Relaxed structures from a DFT study of interstitial H near the interface of Al2O3 on GaN(0001)

They can include metastable forms and reference structures, such as a clean host or a free molecule. Learned potentials proposed many of the starting structures, and made any amorphous part.

A periodic cell (Al52Ga75H5N75O79, charge -1), relaxed in HSE06:
286
Lattice="11.4785 0 0 -0.4415 11.47 0 -0.3313 -0.3754 23.6772" pbc="T T T"
N 7.87 5.494 0.039
N 0.799 10.089 0.026
N 8.75 2.45 0.105
N 2.536 3.995 0.083
N 10.964 4.785 0.092
N 4.758 6.263 0.143
N 6.971 8.552 0.141
N 6.546 0.171 0.225
N 0.344 1.685 0.186
N 1.694 7.062 0.239
N 3.912 9.364 0.17
N 10.057 7.828 0.271
N 9.16 10.881 0.274
Ga 5.162 1.48 0.662
Ga 2.166 2.187 0.697
Ga 10.485 3.015 0.748
Ga 7.364 3.733 0.659
Ga 4.32 4.473 0.737
Ga 2.551 10.623 0.727
Ga 8.309 0.727 0.839
Ga 1.228 5.242 0.779
Ga 9.592 6 0.779
Ga 6.561 6.748 0.753
Ga 3.494 7.571 0.794
Ga 0.351 8.358 0.815
Ga 5.675 9.826 0.808
Ga 10.972 11.336 0.783
Ga 8.696 9.074 0.867
N 5.193 1.45 2.657
N 2.122 2.209 2.668
N 10.513 2.982 2.706
N 7.405 3.736 2.665
N 4.317 4.5 2.703
N 1.237 5.272 2.727
N 9.624 6.022 2.736
N 6.539 6.795 2.718
N 3.448 7.571 2.738
N 5.657 9.863 2.749
N 2.55 10.631 2.697
N 10.963 11.384 2.729
N 8.298 0.699 2.768
N 0.364 8.34 2.754
N 8.734 9.096 2.794
Ga 3.441 0.944 3.335
Ga 0.362 1.708 3.348
Ga 5.649 3.226 3.322
Ga 2.558 3.987 3.347
Ga 7.852 5.508 3.342
Ga 4.772 6.283 3.346
Ga 6.516 0.194 3.356
Ga 8.738 2.494 3.355
Ga 10.953 4.759 3.372
Ga 1.684 7.053 3.377
Ga 10.07 7.81 3.374
Ga 6.966 8.576 3.389
Ga 3.878 9.365 3.357
Ga 0.806 10.122 3.389
Ga 9.189 10.891 3.384
N 6.527 0.198 5.307
N 3.434 0.955 5.296
N 0.36 1.712 5.308
N 8.753 2.487 5.313
N 5.652 3.242 5.285
N 2.551 4.002 5.307
N 10.956 4.765 5.327
N 7.861 5.533 5.296
N 4.769 6.306 5.301
N 1.677 7.059 5.327
N 10.075 7.822 5.325
N 6.976 8.603 5.333
N 3.876 9.373 5.31
N 0.796 10.124 5.335
N 9.197 10.898 5.333
Ga 8.3 0.7 5.948
Ga 5.196 1.465 5.942
Ga 7.418 3.755 5.938
Ga 4.322 4.518 5.922
Ga 6.542 6.81 5.939
Ga 3.443 7.585 5.943
Ga 5.644 9.885 5.947
Ga -0.075 -0.063 5.982
Ga 2.116 2.224 5.969
Ga 10.521 2.983 5.971
Ga 1.237 5.279 5.979
Ga 9.623 6.039 5.953
Ga 0.357 8.338 5.974
Ga 8.757 9.107 5.957
Ga 2.558 10.648 5.967
N -0.06 -0.06 7.937
N 8.304 0.697 7.899
N 5.185 1.476 7.889
N 2.11 2.238 7.931
N 10.532 2.982 7.93
N 7.426 3.765 7.884
N 4.319 4.539 7.867
N 1.23 5.29 7.946
N 9.623 6.043 7.901
N 6.554 6.835 7.882
N 3.44 7.6 7.891
N 0.36 8.341 7.925
N 8.777 9.115 7.904
N 5.642 9.902 7.894
N 2.55 10.661 7.916
Ga 6.523 0.224 8.541
Ga 8.751 2.482 8.53
Ga 5.647 3.265 8.493
Ga 7.859 5.551 8.547
Ga 4.782 6.327 8.488
Ga 6.992 8.639 8.501
Ga 3.873 9.389 8.539
Ga 3.429 0.968 8.586
Ga 0.366 1.708 8.627
Ga 2.576 4.017 8.561
Ga 10.924 4.779 8.58
Ga 1.689 7.084 8.57
Ga 10.078 7.812 8.57
Ga 0.805 10.114 8.597
Ga 9.206 10.905 8.557
N 5.647 3.294 10.412
N 4.801 6.355 10.409
N 7.007 8.695 10.429
N 6.502 0.269 10.486
N 3.401 0.984 10.542
N 8.756 2.491 10.464
N 2.6 4.04 10.528
N 10.899 4.784 10.546
N 7.835 5.56 10.503
N 1.712 7.08 10.539
N 10.08 7.782 10.515
N 3.861 9.409 10.482
N 9.232 10.919 10.499
N 0.367 1.694 10.623
N 0.818 10.069 10.553
Ga 7.405 3.753 11.049
Ga 8.297 0.704 11.146
Ga 5.172 1.555 11.148
Ga 10.488 2.979 11.146
Ga 4.394 4.592 11.077
Ga 1.228 5.292 11.067
Ga 6.539 6.897 11.062
Ga 3.5 7.613 11.096
Ga 8.793 9.139 11.076
Ga 5.649 9.941 11.05
Ga 2.135 2.284 11.247
Ga 0.349 8.286 11.23
Ga 2.549 10.664 11.203
Ga -0.053 -0.139 11.252
Ga 9.555 6.049 11.274
H 8.343 0.666 12.685
O 6.641 7.409 12.819
O 4.879 1.948 12.907
O 7.331 3.413 12.873
O 4.768 4.78 12.92
O 1.027 5.24 12.889
O 3.884 7.483 12.895
O 9.11 9.008 12.902
O 5.357 9.962 12.868
O -0.225 10.845 13.047
O 1.835 2.628 13.089
O 10.39 3.087 13.068
O 9.053 6.137 13.119
O 0.23 8.006 13.11
O 2.585 10.912 13.091
Al 5.607 3.319 13.74
Al 8.203 7.704 13.668
Al 0.465 3.775 13.825
Al 5.324 8.34 13.804
Al 8.73 2.919 13.87
Al 4.192 10.834 13.913
Al 4.015 6.047 13.952
Al 10.648 9.342 13.988
Al 0.812 6.598 14.12
Al 1.584 -0.16 14.292
Al 2.749 2.538 14.631
O 8.63 1.341 14.726
O 2.461 6.096 14.828
O -0.319 5.245 14.865
Al 9.311 5.725 14.927
O 6.971 8.623 14.851
O 5.477 0.452 14.997
O 4.12 3.628 15.022
O 5.13 6.856 15.022
O 4.233 9.38 14.96
O 0.339 0.928 15.087
O 9.508 7.583 15.104
O 2.95 0.869 15.248
O 6.632 2.968 15.23
O 8.968 3.998 15.197
O 0.715 9.851 15.21
O 9.461 10.247 15.174
Al 10.106 0.507 15.346
O 1.271 3.256 15.444
H 0.587 7.53 15.506
Al 6.988 1.157 15.562
O 7.508 5.9 15.715
Al 7.991 9.62 15.921
Al 6.508 7.314 16.12
Al 7.469 4.186 16.323
Al 4.459 0.825 16.485
O 7.269 11.086 16.509
Al 0.562 1.926 16.639
Al -0.19 4.909 16.633
Al 2.342 6.37 16.574
Al 4.02 9.092 16.649
Al 0.944 9.01 16.73
Al 4.395 3.946 16.756
O 10.294 1.286 16.894
O 2.548 8.117 16.86
O 9.74 5.779 16.964
Al 9.575 7.554 17.01
O 7.951 8.281 17.1
O 6.13 1.391 17.182
O 3.825 2.359 17.293
O 0.851 6.024 17.339
O 5.305 8.017 17.342
O 5.959 4.471 17.419
O 10.765 8.816 17.388
O 3.947 10.715 17.422
O -0.19 3.407 17.55
O 3.343 5.203 17.469
O 8.513 3.77 17.794
Al 7.159 0.34 18.041
Al 9.599 2.418 18.038
O 1.49 1.364 18.087
O 1.53 9.811 18.41
Al 9.076 5.313 18.708
O 8.481 1.155 18.771
Al 3.306 2.312 18.976
O 9.704 7.156 18.991
Al 1.528 -0.066 19.148
Al 5.061 7.66 19.061
Al 10.297 9.274 19.064
Al 5.901 4.623 19.233
O 5.911 10.758 19.206
O 2.115 3.647 19.334
O 8.697 10.075 19.348
Al 4.091 10.636 19.318
O -0.631 10.983 19.287
Al 0.297 3.403 19.41
Al 2.93 5.296 19.367
O 3.746 8.809 19.416
O 10.688 4.884 19.532
O 4.666 6.001 19.489
O 3.392 0.582 19.568
O 10.556 2.13 19.558
O 1.735 6.644 19.586
Al 1.933 8.447 19.62
Al 9.853 0.45 19.672
O 4.806 3.257 19.689
O 7.55 5.18 19.722
Al -0.154 6.617 19.762
Al 7.118 9.662 19.842
O 6.49 8.077 19.933
O 0.105 8.473 20.051
O 1.575 -0.286 21.109
O 0.55 3.573 21.328
O 3.068 5.075 21.308
O 3.986 10.622 21.306
O 9.308 0.596 21.41
O 6.729 2.068 21.362
O 3.406 2.254 21.545
O 5.824 4.75 21.536
O 10.807 6.313 21.541
O 2.034 8.68 21.453
Al 3.159 0.434 21.65
Al 5.24 2.926 21.558
O 8.961 3.835 21.593
Al 7.616 5.116 21.649
O 7.245 9.739 21.616
O 8.03 6.91 21.725
O 4.831 7.641 21.745
O 10.041 9.252 21.744
Al 0.473 9.591 21.739
Al 8.351 2.112 21.888
Al 2.244 3.61 21.872
Al 10.616 4.513 21.857
Al 4.489 5.884 21.941
Al 6.635 8.056 21.875
Al 3.663 9.004 21.983
Al 9.649 7.511 22.114
Al 8.766 10.451 22.132
H -0.003 1.294 22.844
H 6.249 -0.229 22.883
H 1.35 6.713 22.898
N 3.096 0.505 23.643
N 5.263 2.861 23.652

A periodic cell (Al104Ga150H9N150O158, net moment 1 μB), relaxed in HSE06:
571
Lattice="11.037 11.47 0 -11.92 11.47 0 -0.3313 -0.3754 23.6772" pbc="T T T"
N -3.619 5.5 0.045
N 0.796 10.091 0.04
N -4.062 16.964 0.045
N 0.344 21.553 0.042
N 2.522 4 0.089
N -0.526 4.787 0.129
N -3.183 13.923 0.115
N 8.299 13.928 0.122
N 2.083 15.478 0.069
N -0.968 16.25 0.127
N 0.331 1.685 0.201
N 4.744 6.264 0.165
N -4.516 8.556 0.153
N 6.955 8.554 0.157
N -7.579 9.362 0.187
N 3.901 9.366 0.188
N -5.385 11.64 0.235
N 6.095 11.644 0.241
N -0.106 13.159 0.195
N 4.304 17.737 0.179
N 1.683 7.062 0.257
N -1.432 7.834 0.29
N -2.322 10.891 0.277
N 9.147 10.887 0.291
N 1.237 18.532 0.26
N -1.884 19.299 0.301
Ga -8.94 10.623 0.743
Ga 2.545 10.631 0.746
Ga -6.768 12.949 0.674
Ga 4.717 12.957 0.677
Ga -9.767 13.659 0.709
Ga 1.717 13.669 0.699
Ga -4.571 15.205 0.674
Ga 6.913 15.211 0.678
Ga -1.006 3.01 0.778
Ga 1.222 5.243 0.807
Ga -1.904 6.006 0.803
Ga -4.924 6.752 0.775
Ga 3.48 7.573 0.819
Ga 0.343 8.359 0.834
Ga -5.815 9.826 0.826
Ga 5.664 9.83 0.83
Ga -0.512 11.339 0.798
Ga -3.623 12.197 0.849
Ga -1.447 14.477 0.773
Ga -7.612 15.939 0.752
Ga 3.866 15.94 0.752
Ga 0.782 16.711 0.799
Ga -2.346 17.469 0.805
Ga -5.369 18.219 0.772
Ga 3.034 19.044 0.823
Ga -0.107 19.824 0.839
Ga -0.961 22.805 0.803
Ga -2.794 9.085 0.88
Ga 8.677 9.082 0.892
Ga 7.856 12.203 0.86
N 2.108 2.203 2.679
N -0.979 2.975 2.729
N 4.303 4.492 2.714
N 1.225 5.265 2.748
N -4.95 6.79 2.734
N 6.526 6.789 2.733
N -8.943 10.623 2.709
N 2.54 10.626 2.71
N -0.526 11.377 2.739
N 10.949 11.376 2.745
N -6.74 12.914 2.664
N 4.742 12.916 2.668
N 1.67 13.676 2.671
N -1.421 14.444 2.722
N -4.53 15.2 2.674
N 6.953 15.202 2.68
N 3.863 15.963 2.715
N 0.784 16.735 2.743
N -1.868 6.018 2.754
N 3.435 7.565 2.757
N 0.353 8.333 2.768
N -2.757 9.093 2.803
N 8.718 9.093 2.814
N -5.835 9.856 2.762
N 5.645 9.858 2.767
N -3.635 12.163 2.775
N 7.844 12.165 2.786
N -2.312 17.486 2.755
N 2.992 19.035 2.759
N -0.093 19.802 2.773
Ga -8.493 12.407 3.344
Ga 2.989 12.41 3.343
Ga -6.285 14.687 3.333
Ga 5.197 14.689 3.335
Ga 0.349 1.698 3.365
Ga 2.545 3.977 3.364
Ga -0.539 4.752 3.391
Ga -3.64 5.502 3.362
Ga 4.76 6.274 3.36
Ga 1.671 7.046 3.395
Ga -1.422 7.806 3.389
Ga -4.524 8.571 3.402
Ga 6.951 8.569 3.41
Ga -7.614 9.36 3.372
Ga 3.867 9.359 3.374
Ga 0.795 10.115 3.4
Ga -2.301 10.886 3.394
Ga 9.175 10.886 3.406
Ga -5.416 11.657 3.365
Ga 6.063 11.658 3.372
Ga -0.089 13.171 3.356
Ga -3.197 13.957 3.366
Ga 8.282 13.958 3.378
Ga 2.105 15.45 3.361
Ga -0.98 16.222 3.385
Ga -4.084 16.97 3.36
Ga 4.319 17.746 3.358
Ga 1.228 18.515 3.395
Ga -1.867 19.274 3.393
Ga 0.35 21.584 3.405
N 0.344 1.693 5.323
N 2.536 3.983 5.322
N -0.538 4.749 5.345
N -3.631 5.517 5.315
N 4.756 6.289 5.314
N 1.662 7.043 5.343
N -1.417 7.808 5.338
N -4.513 8.589 5.344
N -7.616 9.359 5.323
N 3.865 9.357 5.326
N 0.784 10.107 5.343
N -2.295 10.883 5.34
N -5.405 11.654 5.314
N 6.074 11.653 5.322
N -8.501 12.408 5.304
N 2.982 12.408 5.303
N -0.095 13.166 5.314
N -3.183 13.943 5.321
N 8.296 13.941 5.336
N -6.282 14.695 5.294
N 5.2 14.696 5.297
N 2.098 15.457 5.32
N -0.979 16.222 5.338
N -4.075 16.988 5.312
N 4.316 17.763 5.312
N 1.22 18.514 5.343
N -1.861 19.279 5.343
N 0.338 21.578 5.349
N 6.962 8.589 5.353
N 9.181 10.883 5.354
Ga 4.31 4.499 5.929
Ga -4.949 6.797 5.949
Ga -6.739 12.919 5.947
Ga -4.518 15.209 5.949
Ga 3.873 15.973 5.927
Ga -0.091 -0.082 6
Ga 2.1 2.202 5.979
Ga -0.972 2.963 5.986
Ga 1.222 5.261 5.99
Ga -1.87 6.025 5.968
Ga 6.527 6.795 5.953
Ga -8.049 7.569 5.951
Ga 3.43 7.567 5.953
Ga 0.343 8.322 5.985
Ga -2.734 9.093 5.969
Ga 8.742 9.093 5.978
Ga -5.846 9.871 5.953
Ga 5.631 9.872 5.966
Ga -8.938 10.632 5.976
Ga 2.544 10.63 5.973
Ga -0.53 11.388 5.984
Ga -3.632 12.154 5.953
Ga 7.842 12.152 5.971
Ga 4.744 12.92 5.951
Ga 1.662 13.674 5.971
Ga -1.414 14.436 5.971
Ga 6.962 15.21 5.957
Ga 0.781 16.733 5.986
Ga -2.313 17.495 5.964
Ga -0.1 19.792 5.989
N 2.09 2.204 7.941
N -0.962 2.953 7.948
N -4.069 3.744 7.908
N 4.306 4.511 7.874
N -1.874 6.023 7.918
N -4.938 6.818 7.893
N 6.537 6.815 7.898
N -8.054 7.579 7.901
N 3.425 7.574 7.902
N 0.344 8.316 7.938
N -2.715 9.095 7.918
N 8.76 9.093 7.928
N -5.848 9.883 7.898
N 5.628 9.887 7.915
N -8.951 10.635 7.924
N 2.533 10.63 7.922
N -0.517 11.379 7.938
N -3.625 12.146 7.902
N 7.843 12.141 7.927
N -6.751 12.922 7.893
N 4.733 12.925 7.899
N 1.655 13.675 7.931
N -1.405 14.429 7.93
N -4.511 15.212 7.898
N 3.873 15.987 7.872
N -2.316 17.493 7.914
N -0.097 19.786 7.943
N -0.079 -0.092 7.957
N 1.213 5.263 7.96
N 0.774 16.735 7.956
Ga -2.745 2.456 8.543
Ga -6.709 6.308 8.488
Ga 4.764 6.298 8.49
Ga -4.501 8.621 8.51
Ga 6.973 8.618 8.518
Ga -7.617 9.372 8.534
Ga 3.86 9.363 8.542
Ga -5.405 11.675 8.536
Ga -3.185 13.928 8.533
Ga -6.289 14.705 8.501
Ga 5.189 14.708 8.51
Ga 2.13 15.456 8.536
Ga 0.347 1.671 8.641
Ga 2.562 3.982 8.552
Ga -0.576 4.751 8.583
Ga -3.638 5.534 8.559
Ga 1.673 7.059 8.573
Ga -1.416 7.792 8.581
Ga -10.691 10.086 8.616
Ga 0.788 10.088 8.604
Ga -2.285 10.885 8.565
Ga 9.19 10.881 8.585
Ga 6.061 11.678 8.572
Ga -8.504 12.407 8.588
Ga 2.981 12.404 8.576
Ga -0.098 13.146 8.61
Ga -1.017 16.223 8.573
Ga -4.079 16.998 8.556
Ga 1.235 18.53 8.574
Ga -1.858 19.26 8.583
N -6.692 6.335 10.411
N 4.779 6.314 10.415
N -4.485 8.677 10.441
N -6.291 14.723 10.428
N 5.184 14.73 10.44
N -2.743 2.46 10.48
N 2.587 3.986 10.516
N -3.669 5.541 10.522
N -1.412 7.759 10.535
N 6.983 8.668 10.451
N -7.626 9.393 10.473
N 3.849 9.372 10.484
N -2.257 10.896 10.511
N 9.211 10.888 10.534
N -5.419 11.722 10.475
N 6.024 11.729 10.531
N -8.529 12.409 10.546
N 2.955 12.4 10.532
N -3.179 13.935 10.469
N 2.163 15.457 10.496
N -1.043 16.222 10.547
N -4.106 17.002 10.518
N -1.853 19.225 10.535
N 0.344 1.638 10.646
N -0.606 4.749 10.556
N 1.694 7.04 10.552
N -10.678 10.021 10.581
N 0.801 10.031 10.568
N -0.104 13.12 10.599
N 1.261 18.504 10.56
Ga -4.089 3.727 11.047
Ga 1.216 5.236 11.022
Ga -5.842 9.936 11.046
Ga 0.782 16.691 11.001
Ga -1.009 2.935 11.148
Ga 4.372 4.551 11.067
Ga -4.963 6.887 11.078
Ga 6.512 6.867 11.063
Ga -7.984 7.605 11.076
Ga 3.486 7.581 11.087
Ga -2.701 9.123 11.083
Ga 8.77 9.107 11.092
Ga 5.624 9.92 11.069
Ga -6.758 12.978 11.141
Ga -1.446 14.41 11.135
Ga -4.532 15.189 11.053
Ga 3.937 16.044 11.069
Ga 2.118 2.228 11.231
Ga 0.337 8.25 11.242
Ga -8.943 10.623 11.213
Ga 2.537 10.616 11.2
Ga 7.833 12.148 11.174
Ga -3.634 12.15 11.158
Ga 4.677 13.013 11.193
Ga 1.673 13.69 11.163
Ga -0.105 19.706 11.248
Ga -1.946 6.028 11.271
Ga -11.991 11.266 11.307
Ga -0.508 11.292 11.272
Ga -2.385 17.493 11.27
H -3.587 12.114 12.698
H 7.872 12.111 12.713
O -4.872 7.437 12.835
O 6.587 7.358 12.833
O 0.656 16.483 12.832
O 1.066 5.112 12.85
O 3.883 7.464 12.888
O -7.567 7.559 12.874
O -2.378 9.007 12.917
O 5.322 9.951 12.886
O -6.13 10.054 12.86
O -7.041 13.287 12.938
O -4.604 14.827 12.875
O 6.866 14.844 12.872
O -7.171 16.181 12.922
O 4.355 16.3 12.909
O -2.851 20.414 12.918
O 4.249 13.519 12.964
O 1.395 13.891 12.998
O 1.835 2.531 13.076
O -1.099 3.024 13.079
O -2.451 6.154 13.13
O 0.231 7.922 13.15
O -8.929 10.849 13.101
O -0.231 10.78 13.078
O 2.574 10.848 13.083
O -1.512 14.478 13.077
O -2.876 17.595 13.135
O -0.223 19.302 13.148
O -0.689 22.154 13.101
Al -3.306 7.715 13.663
Al -6.327 14.713 13.743
Al -3.779 19.126 13.665
Al 0.477 3.661 13.792
Al 5.294 8.336 13.806
Al -6.164 8.45 13.799
Al 5.174 14.832 13.754
Al 0.108 15.023 13.773
Al -2.765 2.904 13.893
Al 4.034 6.022 13.912
Al -7.295 10.985 13.907
Al -3.185 14.382 13.876
Al 3.624 17.595 13.895
Al 0.408 17.84 13.927
Al 0.826 6.458 13.998
Al -0.871 9.283 14.036
Al 4.16 10.827 13.956
Al -1.355 20.648 14.07
Al -10.35 11.083 14.33
Al 1.148 11.23 14.288
Al 2.515 13.876 14.404
Al -9.167 13.88 14.608
O 8.218 12.795 14.743
O 2.016 17.681 14.72
O -0.317 5.207 14.809
O 2.454 6.134 14.772
O 6.95 8.601 14.848
O -3.265 12.819 14.758
Al -2.167 5.747 14.912
O -4.491 8.657 14.853
O -0.709 16.733 14.852
Al -2.561 17.207 14.914
O 4.237 9.37 14.988
O -7.199 9.49 14.953
O 5.09 11.926 14.972
O -7.822 15.009 15.016
O 3.722 15.102 14.996
O 5.091 6.819 15.053
O -6.39 6.917 15.062
O -1.888 7.627 15.101
O -6.384 11.965 15.05
O -2.306 19.092 15.105
O 0.415 0.743 15.186
O -2.512 4.024 15.189
O 0.733 9.738 15.226
O 9.422 10.224 15.198
O -1.998 10.29 15.225
O -8.893 12.222 15.241
O 2.619 12.242 15.192
O -0.017 12.325 15.162
O 6.232 14.439 15.217
O -5.28 14.459 15.237
O -2.953 15.502 15.171
O 0.244 21.027 15.235
O 1.011 14.629 15.297
O 1.264 3.152 15.406
Al 9.692 11.941 15.361
Al -1.754 12.03 15.375
Al 6.578 12.629 15.568
Al -4.889 12.661 15.607
O -3.966 5.941 15.694
O -4.376 17.421 15.69
H 0.492 7.181 15.764
Al 7.942 9.63 15.923
Al -3.48 9.662 15.933
Al 6.487 7.31 16.128
Al -4.963 7.355 16.12
Al -4.025 4.214 16.307
Al -4.451 15.701 16.286
Al 2.463 6.435 16.511
O 7.248 11.088 16.536
Al -7.419 12.315 16.517
Al 4.052 12.311 16.477
Al 2.049 18.005 16.456
Al -0.206 4.917 16.585
Al -7.368 9.2 16.637
O -4.205 11.106 16.555
Al 0.242 13.536 16.607
Al -0.539 16.657 16.647
Al 0.587 1.899 16.658
Al 4.036 9.127 16.678
Al -7.541 15.396 16.741
Al 3.885 15.436 16.727
O -8.812 8.234 16.818
O 2.532 8.18 16.848
O -1.561 13.034 16.811
O 0.334 18.172 16.79
O -1.176 1.365 16.858
O -1.725 5.811 16.944
Al 0.988 9.181 16.86
Al 0.503 20.375 16.869
O 0.815 6.24 17.014
Al -1.872 7.593 17.018
O -2.154 17.319 16.981
Al -2.355 19.09 17.026
O -3.494 8.306 17.087
O 7.926 8.283 17.088
O -5.755 12.92 17.228
O 5.697 12.887 17.177
O -8.105 13.821 17.311
O 3.379 13.839 17.286
O 3.287 5.191 17.435
O 5.291 8.018 17.35
O -6.123 8.091 17.353
O -0.673 8.853 17.419
O 3.956 10.743 17.437
O -5.979 15.977 17.389
O 5.467 15.973 17.377
O 2.758 16.697 17.395
O -1.205 20.363 17.444
O -0.112 3.46 17.542
O -7.481 10.765 17.482
O -0.284 15.147 17.486
O -2.968 3.808 17.776
O -3.399 15.309 17.769
Al -1.895 2.446 18.03
Al -2.404 13.92 18.032
Al -4.777 11.818 18.077
Al 6.705 11.831 18.059
O -10.422 12.824 18.121
O 1.066 12.905 18.123
O -9.96 9.781 18.454
O 1.556 9.882 18.462
Al -2.412 5.344 18.697
Al -2.855 16.833 18.711
O -3.417 12.631 18.75
O 8.043 12.65 18.756
O -1.781 7.195 18.982
Al -8.634 13.777 18.994
Al 2.876 13.801 18.978
O -2.253 18.682 19.031
Al -6.41 7.689 19.057
Al 5.058 7.672 19.076
Al -1.185 9.313 19.09
Al -1.662 20.771 19.126
O 5.893 10.794 19.232
Al -10.396 11.393 19.186
Al 1.096 11.478 19.196
Al -6.032 16.105 19.216
Al 5.449 16.109 19.201
O 2.108 3.664 19.34
Al 4.077 10.654 19.344
O -5.558 10.78 19.261
O -0.625 11.036 19.272
O -1.085 22.476 19.328
Al 0.288 3.445 19.418
Al 2.926 5.301 19.382
O -6.836 6.017 19.396
O -7.739 8.809 19.446
O 3.73 8.815 19.403
O -2.775 10.109 19.366
O 8.667 10.118 19.377
Al -7.38 10.644 19.373
Al -0.11 14.956 19.354
O 1.722 15.156 19.386
Al 2.482 16.808 19.376
O 1.201 18.109 19.437
O -0.932 2.172 19.539
O -0.776 4.942 19.466
O 4.645 6.009 19.451
O 1.679 6.64 19.474
O -1.356 13.693 19.464
O -1.212 16.434 19.453
Al 1.93 8.45 19.638
O -8.537 12.05 19.604
O 2.95 12.079 19.591
O -3.943 5.198 19.706
Al -2.043 11.981 19.679
Al 9.4 11.956 19.69
O -7.129 14.746 19.686
O 4.379 14.74 19.682
O -4.384 16.663 19.718
Al 1.486 19.909 19.658
Al -0.197 6.654 19.807
Al -0.667 18.139 19.846
O -4.988 8.091 19.946
O 6.479 8.105 19.945
Al -4.347 9.671 19.865
Al 7.093 9.697 19.877
O 0.108 8.499 20.058
O -0.351 19.961 20.105
O -10.34 11.157 21.132
O 1.13 11.202 21.129
O 0.531 3.618 21.327
O 3.042 5.114 21.306
O -7.503 10.616 21.333
O 3.964 10.62 21.314
O -5.191 13.564 21.349
O 0.093 15.095 21.302
O 2.603 16.627 21.305
O -2.59 12.106 21.406
O 8.859 12.09 21.424
O 6.291 13.569 21.363
O -9.449 8.629 21.477
O 2.028 8.662 21.46
O -8.532 13.742 21.545
O -6.118 16.238 21.538
O 5.36 16.252 21.536
O -2.519 3.859 21.596
O -0.696 6.32 21.554
O -4.22 9.748 21.633
O 7.22 9.76 21.646
O 2.967 13.756 21.553
Al -6.688 14.41 21.565
Al 4.799 14.417 21.565
O -2.961 15.32 21.59
O -1.159 17.778 21.575
Al -3.878 5.13 21.654
O -3.455 6.92 21.729
O 4.813 7.644 21.744
O -1.435 9.265 21.747
Al -8.77 11.911 21.673
Al 2.719 11.929 21.677
Al -4.322 16.595 21.66
O -3.918 18.389 21.735
O -6.648 7.64 21.753
Al 0.477 9.603 21.769
Al 1.795 15.12 21.847
O -1.912 20.725 21.759
Al 0.022 21.047 21.771
Al 2.229 3.631 21.881
Al -0.875 4.523 21.922
Al -4.847 8.066 21.893
Al 6.617 8.069 21.896
Al -3.58 13.603 21.909
Al 7.904 13.604 21.912
Al -1.315 15.977 21.919
Al 4.471 5.892 21.976
Al -7.823 8.995 22.006
Al 3.651 9.008 22.011
Al 4.036 17.369 21.999
Al -1.847 7.528 22.142
Al -2.704 10.477 22.136
Al 8.748 10.47 22.15
Al -2.311 18.991 22.154
H -0.024 1.291 22.86
H 1.345 6.711 22.916
H -5.683 11.234 22.893
H 5.804 11.238 22.9
H -0.459 12.765 22.854
H 0.905 18.188 22.92
N -8.836 11.978 23.653
N 2.65 11.983 23.652
N -6.668 14.332 23.653
N 4.816 14.339 23.659
